Relaxed structures from a DFT study of an O vacancy near the interface of amorphous HfO2 on amorphous InGa3Zn2O8

They can include metastable forms and reference structures, such as a clean host or a free molecule. Learned potentials proposed many of the starting structures, and made any amorphous part.

A periodic cell (Ga30Hf40In10O159Zn20), relaxed in r2SCAN:
259
Lattice="11 0 0 0 11 0 0 0 25.96" pbc="T T T"
O 8.091 0.946 0.076
Ga 0.664 4.926 0.311
O 5.926 8.813 0.262
O 0.559 1.246 0.404
O 4.134 0.086 0.648
O 4.288 5.899 0.629
O 0.453 8.021 0.649
Ga 1.838 9.235 0.592
O 8.369 8.475 0.716
Zn 4.561 1.981 0.901
O 3.465 8.47 0.895
O 10.012 5.949 1.101
In 9.681 2.25 1.151
In 9.993 9.816 1.512
Zn 6.835 7.512 1.563
Zn 7.161 1.069 1.743
O 7.07 5.554 1.719
O 1.63 5.5 1.805
Ga 4.756 9.698 1.811
O 1.171 10.308 1.979
O 3 2.062 2.143
Ga 1.337 1.239 2.182
O 0.377 2.879 2.444
Ga 0.366 6.94 2.431
O 9.328 0.558 2.492
O 5.785 2.155 2.518
Ga 8.851 5.362 2.542
In 3.474 6.64 2.464
O 6.442 10.421 2.491
O 8.598 3.478 2.55
Zn 2.53 3.852 2.619
Zn 5.993 4.108 2.845
O 5.25 7.864 2.863
O 10.1 8.274 2.925
O 1.886 7.918 3.013
O 4.192 4.74 3.372
O 3.764 10.274 3.374
Zn 4.227 1.228 3.567
O 10.521 5.63 3.589
Ga 1.996 9.695 3.682
Ga 0.146 3.967 3.929
O 1.225 0.6 4.103
O 8.106 6.279 4.113
Ga 6.825 10.611 4.248
Zn 8.289 2.664 4.308
In 10.101 0.001 4.649
O 1.844 3.905 4.599
Ga 5.563 7.872 4.66
In 9.074 8.11 4.67
O 6.694 3.72 4.802
O 3.171 6.555 4.901
O 7.096 8.914 4.901
O 8.037 0.852 5.066
O 10.056 3.072 5.117
O 3.782 2.171 5.17
Ga 3.395 4.758 5.175
Ga 7.299 5.318 5.462
O 1.658 9.188 5.479
O 5.652 0.234 5.553
O 5.855 6.397 5.675
In 1.962 1.481 5.911
Zn 5.28 2.923 6.061
Ga 2.678 7.801 6.075
O 4.487 8.562 6.191
O 9.828 7.941 6.582
O 0.044 0.439 6.713
Ga 7.155 0.614 6.82
Ga 10.538 3.498 6.844
O 4.192 4.443 6.838
Zn 0.166 9.367 6.776
Ga 4.636 10.308 6.785
O 1.248 2.916 7.246
O 8.034 5.16 7.156
O 3.05 0.069 7.277
O 10.629 5.258 7.276
O 6.453 2.224 7.437
Zn 5.658 7.237 7.359
Ga 9.216 6.579 7.645
O 9.36 2.491 7.822
O 2.042 7.435 7.752
O 8.496 10.713 7.792
O 6.026 10.442 8.027
Ga 9.983 0.766 8.232
O 7.437 7.578 8.21
Zn 0.984 5.873 8.375
In 7.755 3.569 8.626
Ga 4.256 4.648 8.734
O 0.53 9.754 8.706
O 4.587 6.653 8.85
Ga 7.571 9.364 8.786
Ga 2.295 10.375 8.826
Zn 1.792 2.657 8.997
Zn 5.468 1.592 9.061
O 3.828 2.854 9.153
O 10.257 6.879 9.283
Ga 2.916 7.406 9.443
O 6.077 4.613 9.487
O 3.578 9.199 9.488
O 2.45 5.451 9.624
O 1.992 0.79 9.927
Ga 10.808 8.669 10.037
O 9.928 0.973 10.104
O 7.166 2.042 10.059
In 6.369 6.637 10.117
O 9.011 9.282 10.132
O 6.45 8.921 10.35
O 8.875 4.165 10.478
O 4.852 0.627 10.578
O 1.457 7.839 10.632
O 1.17 3.135 10.746
Ga 9.571 5.872 10.731
Ga 4.858 9.834 10.743
Ga 8.295 0.925 11.007
Zn 0.544 0.429 11.122
In 3.392 1.973 11.163
O 8.137 6.861 11.179
Ga 1.894 4.78 11.425
Zn 7.254 3.477 11.542
O 3.599 4.004 11.699
O 0.026 5.323 11.695
Ga 7.967 8.814 11.652
O 5.136 6.712 11.816
O 0.166 9.603 11.863
In 10.3 3.12 11.99
O 7.668 10.675 12.202
O 4.569 9.36 12.446
O 8.368 2.088 12.499
Ga 4.769 5.099 12.502
Ga 1.21 8.044 12.512
O 0.06 1.291 12.817
O 2.919 0.936 12.906
O 2.164 6.331 12.856
O 6.267 4.152 12.965
Zn 5.75 8.018 13.226
O 1.349 3.744 13.312
O 10.638 7.416 13.389
O 7.641 8.255 13.355
Zn 10.463 10.402 13.478
Zn 3.49 10.209 13.692
O 9.762 4.185 13.791
Hf 0.287 5.528 13.867
Hf 7.47 0.781 14.095
Hf 1.643 1.962 14.055
O 2.156 8.637 14.091
O 4.34 5.29 14.352
Zn 8.964 7.488 14.527
O 5.811 2.037 14.68
Hf 3.199 6.939 14.745
O 8.997 10.673 14.726
Hf 5.744 4.028 15.029
O 4.944 7.963 14.987
O 0.601 10.777 15.068
O 8.541 2.13 15.331
O 6.158 10.616 15.306
O 3.14 2.534 15.409
O 1.687 5.66 15.395
O 7.332 5.063 15.591
O 10.07 5.989 15.584
O 3.35 10.614 15.579
O 0.506 2.185 15.729
Hf 9.145 4.108 15.777
Hf 10.016 0.859 16.104
Hf 4.638 1.055 16.075
O 7.95 7.933 16.133
Hf 1.607 9.493 16.24
Hf 6.162 8.85 16.48
O 2.733 7.703 16.637
O 0.016 8.131 16.704
Hf 1.886 3.125 17.047
O 5.427 3.918 17.033
O 10.96 4.139 16.998
Hf 0.676 6.232 17.096
O 5.49 7.095 17.547
O 10.166 10.377 17.488
O 5.895 1.159 17.637
O 8.479 4.232 17.698
Hf 9.136 8.51 17.718
O 3.49 1.974 17.824
Hf 6.872 5.548 17.823
O 9.551 1.784 17.89
O 7.509 9.728 17.917
O 2.167 4.893 18.017
O 2.201 10.194 17.96
O 4.983 9.567 18.104
O 1.087 2.032 18.529
Hf 3.711 7.95 18.506
O 8.234 6.848 18.663
Hf 5.242 2.829 18.828
Hf 10.122 3.608 18.879
O 10.734 5.763 18.894
O 1.636 7.495 18.971
Hf 6.329 10.907 19.246
Hf 9.965 0.34 19.295
Hf 2.538 0.727 19.273
O 6.214 4.629 19.459
O 10.099 8.51 19.543
O 3.83 6.301 19.681
O 6.847 2.03 19.82
O 4.494 0.929 19.958
Hf 1.72 5.633 19.955
O 0.763 10.816 20.091
O 8.872 4.503 20.225
O 8.262 10.786 20.154
O 3.174 9.106 20.269
O 9.887 2.041 20.4
O 0.67 3.954 20.423
Hf 9.403 6.507 20.439
O 4.182 3.49 20.488
Hf 0.935 8.806 20.506
O 6.118 9.805 21.06
O 2.235 1.716 21.178
Hf 7.491 3.38 21.175
O 0.341 6.839 21.229
Hf 4.599 5.379 21.361
O 8.037 7.722 21.37
Hf 0.414 2.343 21.652
O 2.56 5.795 21.811
Hf 4.415 9.144 21.872
Hf 8.152 9.695 21.89
O 10.19 9.739 21.909
O 6.533 4.939 22.041
Hf 4.074 2.101 22.072
O 5.266 7.243 22.056
O 9.091 5.687 22.43
O 4.109 0.069 22.514
O 6.112 2.218 22.501
O 1.718 8.757 22.474
O 8.704 2.855 22.741
O 4.069 4.048 22.989
Hf 7.259 6.626 22.99
O 0.388 3.549 23.242
Hf 1.339 6.794 23.17
O 0.405 0.968 23.304
O 8.171 0.082 23.424
O 7.482 8.604 23.721
Hf 0.205 9.944 23.672
O 10.723 7.96 23.796
O 4.278 8.998 23.938
Hf 9.512 4.385 23.962
O 3.084 1.766 24.14
Hf 7.295 1.818 24.083
O 2.927 6.551 24.395
O 5.76 6.05 24.526
Hf 3.918 10.911 24.577
O 5.966 0.282 24.717
O 0.156 5.792 24.67
Hf 1.164 2.247 24.754
O 8.383 6.101 24.761
Hf 3.946 4.575 24.93
O 1.912 10.114 24.928
O 7.975 3.504 25.047
Hf 7.546 9.943 25.212
Hf 4.544 7.516 25.284
O 9.818 9.812 25.254
Hf 9.791 7.411 25.482
O 2.173 3.893 25.59
O 5.285 3.303 25.679
O 10.536 3.499 25.664
Zn 6.836 4.856 25.849

A periodic cell (Ga30Hf40In10O159Zn20, charge +1, net moment 1 μB), relaxed in r2SCAN:
259
Lattice="11 0 0 0 11 0 0 0 25.96" pbc="T T T"
O 8.141 0.921 0.146
Ga 0.673 4.928 0.324
O 5.939 8.802 0.263
O 0.548 1.251 0.398
O 4.27 5.903 0.631
Ga 1.838 9.236 0.598
O 4.14 0.105 0.657
O 0.408 8.058 0.715
Zn 4.465 2.034 0.85
O 8.391 8.472 0.792
O 3.47 8.48 0.886
In 9.674 2.212 1.142
O 9.989 5.999 1.166
In 10.013 9.803 1.546
Zn 6.947 1.144 1.575
Zn 6.822 7.492 1.553
O 7.027 5.52 1.668
O 1.584 5.498 1.846
Ga 4.763 9.698 1.807
O 1.209 10.326 1.985
Ga 1.343 1.247 2.145
O 2.982 2.088 2.134
O 5.717 2.216 2.489
O 0.355 2.878 2.483
O 8.583 3.43 2.524
Ga 8.795 5.296 2.473
In 3.473 6.649 2.459
Ga 0.351 6.979 2.464
O 6.447 10.475 2.454
O 9.524 0.54 2.599
Zn 2.511 3.861 2.647
Zn 5.919 4.161 2.798
O 5.262 7.869 2.86
O 1.902 7.921 2.997
O 10.223 8.446 3.146
O 4.153 4.764 3.385
O 3.777 10.267 3.372
Zn 4.236 1.212 3.528
O 10.467 5.693 3.662
Ga 2.004 9.69 3.67
Ga 0.144 4.024 3.936
O 7.983 6.096 4.047
O 1.304 0.639 4.106
Zn 8.132 2.671 4.25
Ga 6.914 10.566 4.197
In 10.236 0.732 4.616
O 1.828 3.909 4.636
In 9.077 7.751 4.638
Ga 5.61 7.888 4.652
O 6.594 3.68 4.797
O 7.23 8.849 4.779
O 3.14 6.573 4.908
O 8.111 0.807 5.032
O 10.059 2.968 5.072
O 3.826 2.124 5.151
Ga 3.377 4.792 5.194
O 5.746 0.158 5.534
Ga 7.214 5.242 5.502
O 1.643 9.198 5.458
O 5.853 6.415 5.686
In 2.062 1.455 5.947
Zn 5.247 2.898 6.114
Ga 2.684 7.831 6.076
O 4.512 8.57 6.164
O 9.812 7.941 6.529
O 10.963 0.362 6.597
Zn 0.167 9.337 6.749
Ga 7.183 0.58 6.818
Ga 10.53 3.47 6.847
O 4.175 4.434 6.839
Ga 4.671 10.305 6.78
O 8.05 5.117 7.139
O 10.638 5.245 7.201
O 3.068 0.039 7.28
O 1.208 2.814 7.255
O 6.472 2.191 7.426
Zn 5.64 7.241 7.376
Ga 9.196 6.579 7.638
O 2.022 7.473 7.746
O 9.355 2.429 7.785
O 8.508 10.656 7.771
O 6.03 10.438 8.045
Ga 9.994 0.696 8.232
O 7.446 7.558 8.19
Zn 0.965 5.885 8.345
In 7.767 3.537 8.636
Ga 4.246 4.638 8.748
O 0.493 9.816 8.681
Ga 7.567 9.339 8.795
Ga 2.3 10.364 8.844
O 4.575 6.643 8.855
Zn 1.789 2.653 9.015
Zn 5.481 1.559 9.059
O 3.828 2.833 9.133
O 10.257 6.869 9.242
Ga 2.902 7.396 9.443
O 6.076 4.6 9.466
O 3.576 9.186 9.493
O 2.426 5.446 9.601
O 2.002 0.785 9.936
Ga 10.805 8.694 10.033
O 9.929 0.958 10.098
O 7.167 2.028 10.062
In 6.365 6.613 10.129
O 9.008 9.27 10.131
O 6.449 8.897 10.349
O 8.876 4.156 10.468
O 4.858 0.61 10.58
O 1.436 7.852 10.612
O 1.154 3.134 10.747
Ga 9.575 5.867 10.71
Ga 4.861 9.816 10.751
Ga 8.299 0.912 11.011
Zn 0.55 0.453 11.136
In 3.414 1.968 11.163
O 8.145 6.856 11.165
Ga 1.884 4.779 11.425
Zn 7.253 3.467 11.552
O 3.601 4.012 11.662
O 0.021 5.332 11.689
Ga 7.967 8.802 11.659
O 5.135 6.706 11.821
O 0.17 9.617 11.858
In 10.295 3.123 11.998
O 7.671 10.662 12.205
O 8.37 2.082 12.498
Ga 4.759 5.094 12.505
Ga 1.206 8.054 12.508
O 4.566 9.351 12.454
O 0.069 1.302 12.832
O 2.16 6.345 12.842
O 2.931 0.948 12.911
O 6.254 4.141 12.967
Zn 5.746 8.011 13.235
O 1.362 3.765 13.302
O 10.636 7.43 13.389
O 7.637 8.238 13.357
Zn 10.465 10.402 13.481
Zn 3.488 10.213 13.694
O 9.767 4.189 13.793
Hf 0.283 5.542 13.863
Hf 7.473 0.781 14.101
Hf 1.661 1.988 14.052
O 2.155 8.643 14.092
O 4.329 5.29 14.348
Zn 8.964 7.492 14.534
O 5.821 2.039 14.692
Hf 3.197 6.947 14.742
O 8.995 10.671 14.73
Hf 5.729 4.028 15.036
O 4.944 7.964 14.997
O 0.59 10.761 15.076
O 8.553 2.132 15.329
O 6.158 10.617 15.312
O 3.163 2.555 15.409
O 1.683 5.67 15.388
O 7.322 5.061 15.595
O 10.066 5.995 15.583
O 3.344 10.622 15.581
O 0.536 2.172 15.734
Hf 9.138 4.114 15.775
Hf 10.025 0.86 16.101
Hf 4.641 1.053 16.078
O 7.95 7.936 16.142
Hf 1.609 9.494 16.242
Hf 6.164 8.852 16.485
O 2.733 7.703 16.641
O 0.016 8.133 16.714
Hf 1.896 3.128 17.049
O 5.426 3.93 17.046
O 10.963 4.139 16.99
Hf 0.676 6.234 17.09
O 10.163 10.381 17.494
O 5.896 1.161 17.645
O 5.494 7.101 17.557
O 8.483 4.24 17.703
Hf 9.139 8.514 17.723
O 3.492 1.969 17.825
Hf 6.872 5.553 17.827
O 9.561 1.792 17.887
O 7.511 9.733 17.927
O 2.168 4.898 18.019
O 2.204 10.194 17.969
O 4.984 9.576 18.112
O 1.092 2.045 18.542
Hf 3.714 7.959 18.505
O 8.236 6.852 18.672
Hf 5.243 2.832 18.827
Hf 10.131 3.615 18.873
O 10.741 5.767 18.896
O 1.641 7.503 18.981
Hf 6.334 10.91 19.247
Hf 9.965 0.35 19.293
Hf 2.535 0.73 19.275
O 6.222 4.631 19.474
O 10.1 8.509 19.553
O 3.837 6.307 19.68
O 6.849 2.033 19.822
O 4.49 0.941 19.978
Hf 1.727 5.64 19.954
O 0.759 10.822 20.094
O 8.884 4.514 20.23
O 8.269 10.789 20.166
O 3.179 9.113 20.279
O 9.886 2.053 20.4
O 0.674 3.964 20.436
Hf 9.409 6.515 20.437
O 4.173 3.498 20.479
Hf 0.938 8.811 20.505
O 6.126 9.812 21.072
O 2.227 1.714 21.194
Hf 7.5 3.392 21.159
O 0.343 6.844 21.236
Hf 4.606 5.383 21.35
O 8.038 7.725 21.382
Hf 0.408 2.359 21.653
O 2.569 5.811 21.812
Hf 4.424 9.146 21.872
Hf 8.158 9.694 21.892
O 10.193 9.739 21.921
Hf 4.074 2.099 22.049
O 6.536 4.936 22.049
O 5.277 7.247 22.059
O 9.095 5.693 22.449
O 4.125 0.075 22.531
O 6.12 2.216 22.497
O 1.714 8.763 22.484
O 8.713 2.86 22.735
O 4.061 4.04 22.976
Hf 7.261 6.623 22.991
Hf 1.335 6.804 23.165
O 0.397 0.979 23.316
O 0.387 3.564 23.258
O 8.181 0.072 23.445
Hf 0.204 9.951 23.675
O 10.729 7.968 23.816
O 7.519 8.587 23.757
O 4.289 9.002 23.943
Hf 9.511 4.381 23.97
Hf 7.298 1.811 24.052
O 3.08 1.763 24.167
O 2.924 6.555 24.395
O 5.747 6.046 24.52
Hf 3.923 10.91 24.582
Hf 1.164 2.259 24.749
O 0.151 5.814 24.709
O 5.992 0.294 24.762
O 8.378 6.086 24.787
Hf 3.931 4.59 24.903
O 1.916 10.112 24.936
O 7.982 3.468 25.055
Hf 7.564 9.932 25.233
Hf 4.544 7.516 25.28
O 9.81 9.798 25.273
Hf 9.776 7.416 25.483
O 2.174 3.901 25.603
O 5.273 3.317 25.655
O 10.532 3.518 25.695
Zn 6.813 4.827 25.802

A periodic cell (Ga30Hf40In10O159Zn20, charge +2), relaxed in HSE06:
259
Lattice="11 0 0 0 11 0 0 0 25.96" pbc="T T T"
O 8.193 1.192 0.064
Ga 1.127 4.827 0.066
O 5.722 8.766 0.271
O 0.559 1.229 0.415
Ga 1.696 9.323 0.404
O 4.143 0.009 0.625
O 4.335 5.718 0.73
O 0.318 8.098 0.673
O 3.222 8.354 0.821
Zn 4.681 1.858 0.966
O 9.664 6.167 0.952
In 9.72 2.316 1.125
O 7.887 9.462 1.266
O 1.485 5.606 1.626
In 9.964 9.746 1.568
Zn 7.456 0.365 1.664
O 7.086 5.908 1.68
Zn 6.847 7.845 1.667
Ga 4.532 9.561 1.789
Zn 5.521 4.737 2.017
O 1.114 10.265 1.95
Ga 1.36 1.195 2.153
O 3.066 1.866 2.249
O 5.613 2.832 2.327
Ga 0.21 6.95 2.269
O 8.59 3.507 2.422
In 3.23 6.607 2.4
O 9.373 0.57 2.498
Ga 8.781 5.34 2.473
O 0.302 2.696 2.625
O 5.097 7.897 2.808
O 5.981 0.002 2.864
O 1.674 7.78 3.108
O 10.014 8.344 3.096
O 10.456 5.629 3.412
O 3.559 10.009 3.382
Zn 7.134 2.865 3.464
Zn 3.221 3.296 3.472
O 4.191 5.002 3.52
Zn 4.219 0.808 3.624
Ga 1.773 9.556 3.655
Ga 0.321 4.096 3.845
O 1.124 0.537 4.095
O 8.038 5.923 4.174
In 10.1 1.15 4.418
Ga 6.815 10.57 4.447
In 8.861 7.735 4.616
O 7.014 8.78 4.63
O 1.945 4.269 4.676
Ga 5.278 7.807 4.654
O 8.099 0.838 4.961
O 3.386 6.998 4.964
O 3.644 1.96 5.087
O 10.273 3.13 5.065
O 6.57 3.467 5.148
Ga 3.453 5.21 5.3
O 1.549 9.279 5.516
Ga 7.136 5.121 5.551
O 5.842 6.407 5.704
O 5.835 0.251 5.86
In 1.873 1.159 5.992
Zn 4.99 2.858 6.195
Ga 2.73 8.113 6.236
O 4.569 8.704 6.35
O 10.757 0.332 6.482
O 9.708 7.899 6.457
Ga 7.442 1.102 6.722
Zn 10.982 9.348 6.694
Ga 10.482 3.448 6.846
O 4.056 4.502 6.881
Ga 4.778 10.388 7.078
O 7.952 5.193 7.224
O 1.061 2.584 7.298
O 3.034 10.981 7.33
O 10.555 5.174 7.378
Zn 5.677 7.254 7.399
O 9.095 2.358 7.548
O 6.302 2.29 7.556
Ga 9.118 6.615 7.67
O 2.023 7.479 7.779
O 8.307 10.773 7.758
Ga 9.903 0.68 8.157
O 7.422 7.66 8.215
Zn 0.917 5.939 8.394
O 0.421 9.828 8.634
O 5.808 10.432 8.56
In 7.688 3.614 8.658
Ga 4.219 4.683 8.82
Ga 7.463 9.438 8.843
O 4.564 6.676 8.881
Ga 2.219 10.348 8.888
Zn 1.799 2.661 9.008
Zn 5.502 1.527 9.193
O 3.79 2.88 9.16
O 10.203 6.939 9.241
Ga 2.884 7.412 9.491
O 6.033 4.654 9.559
O 2.406 5.49 9.641
O 3.488 9.203 9.56
O 1.981 0.786 9.953
O 9.919 1.011 9.992
Ga 10.74 8.737 10.023
O 7.198 2.082 10.083
O 8.956 9.356 10.111
In 6.333 6.663 10.191
O 8.869 4.199 10.421
O 6.431 8.866 10.457
O 1.357 7.868 10.612
O 1.143 3.163 10.743
Ga 9.557 5.896 10.705
Ga 4.868 9.898 10.685
O 4.854 0.711 10.784
Ga 8.341 0.975 11.002
Zn 0.494 0.489 11.106
In 3.336 2.006 11.2
O 8.148 6.896 11.17
Ga 1.865 4.794 11.444
Zn 7.27 3.514 11.547
O 3.571 4.021 11.704
O 10.978 5.332 11.705
Ga 7.956 8.859 11.662
O 5.09 6.676 11.857
O 0.102 9.631 11.851
In 10.299 3.187 12.049
O 7.724 10.732 12.201
O 4.498 9.353 12.372
O 8.399 2.144 12.49
Ga 4.759 5.062 12.538
Ga 1.149 8.06 12.499
O 0.013 1.324 12.795
O 2.125 6.342 12.832
O 2.832 0.976 12.921
O 6.286 4.162 12.986
Zn 5.7 8.064 13.164
O 1.304 3.745 13.311
O 7.594 8.294 13.344
O 10.605 7.413 13.407
Zn 10.424 10.477 13.461
Zn 3.475 10.255 13.609
O 9.738 4.219 13.866
Hf 0.277 5.535 13.889
Hf 7.454 0.844 14.088
Hf 1.576 1.959 14.101
O 2.115 8.637 14.068
O 4.352 5.256 14.387
Zn 8.937 7.501 14.465
O 5.756 2.066 14.725
Hf 3.206 6.931 14.699
O 8.978 10.736 14.731
Hf 5.821 4.052 15.041
O 4.943 7.954 14.952
O 0.601 10.893 15.059
O 6.16 10.653 15.24
O 8.483 2.175 15.363
O 1.71 5.663 15.368
O 3.027 2.422 15.512
O 3.357 10.586 15.51
O 0.374 2.309 15.726
O 7.403 5.078 15.65
O 10.15 5.954 15.66
Hf 9.218 4.103 15.877
Hf 9.979 0.915 16.108
Hf 4.634 1.007 16.113
O 7.995 7.93 16.091
Hf 1.626 9.498 16.118
Hf 6.195 8.888 16.37
O 2.725 7.679 16.59
O 0.05 8.157 16.66
O 5.473 4.02 17.05
O 0.003 4.13 17.147
Hf 0.756 6.248 17.064
Hf 1.856 3.014 17.158
O 5.521 7.231 17.543
O 10.171 10.44 17.486
O 6.009 1.261 17.598
Hf 9.186 8.576 17.625
O 8.492 4.348 17.825
Hf 6.842 5.643 17.783
O 7.54 9.758 17.803
O 3.558 1.907 17.889
O 9.569 1.887 17.91
O 4.986 9.761 17.869
O 2.247 10.066 17.881
O 2.239 4.853 18.012
Hf 3.717 8.123 18.417
O 1.109 1.747 18.526
O 8.252 6.946 18.628
Hf 5.345 2.866 18.799
O 10.806 5.791 18.889
Hf 10.079 3.691 18.972
O 1.687 7.532 18.979
Hf 6.44 10.931 19.137
Hf 2.728 0.502 19.284
Hf 10.121 0.453 19.255
O 6.131 4.814 19.457
O 10.16 8.487 19.462
O 3.875 6.487 19.674
O 6.972 2.181 19.839
Hf 1.824 5.644 19.9
O 4.697 0.938 19.978
O 3.313 9.431 20.088
O 0.842 10.792 20.132
O 8.376 10.819 20.072
Hf 9.485 6.639 20.233
O 0.8 3.902 20.312
O 4.243 3.431 20.422
O 9.94 2.099 20.489
O 9.017 4.64 20.534
Hf 1.006 8.797 20.495
O 6.172 9.626 20.746
O 2.424 1.575 21.134
Hf 4.776 5.314 21.148
O 0.373 6.786 21.259
Hf 7.627 3.31 21.355
Hf 0.647 2.317 21.543
O 8.242 7.591 21.538
O 2.676 5.58 21.724
Hf 8.086 9.608 21.708
Hf 4.437 9.027 21.836
O 10.295 9.516 21.813
Hf 4.283 1.966 21.955
O 6.707 4.978 22.053
O 5.252 7.127 22.051
O 2.294 8.407 22.098
O 4.391 10.928 22.503
O 6.282 2.154 22.565
O 4.286 3.938 22.868
O 8.718 2.803 23.003
Hf 1.602 6.752 23.024
Hf 7.095 6.795 23.071
O 0.402 0.941 23.209
O 0.584 3.414 23.214
O 6.783 8.866 23.248
O 8.616 10.617 23.413
O 9.018 5.952 23.607
Hf 10.687 10.117 23.643
O 0.279 8.159 23.871
O 3.215 1.625 23.976
Hf 9.772 4.18 24.043
O 4.11 8.855 23.98
O 3.057 6.251 24.385
Hf 7.107 2.115 24.477
Hf 4.007 10.807 24.528
O 0.36 5.758 24.6
O 5.796 5.972 24.591
Hf 1.343 2.003 24.7
Hf 4.196 4.412 24.738
O 6.123 0.232 24.754
O 1.849 10.368 24.874
Hf 7.502 9.681 25.03
O 7.909 7.55 25.065
O 8.114 3.832 25.238
Hf 9.964 7.288 25.193
Hf 4.45 7.415 25.343
O 5.459 2.947 25.385
O 9.647 9.513 25.366
O 2.451 3.66 25.473
O 10.786 3.498 25.694
Zn 7.395 5.525 25.773
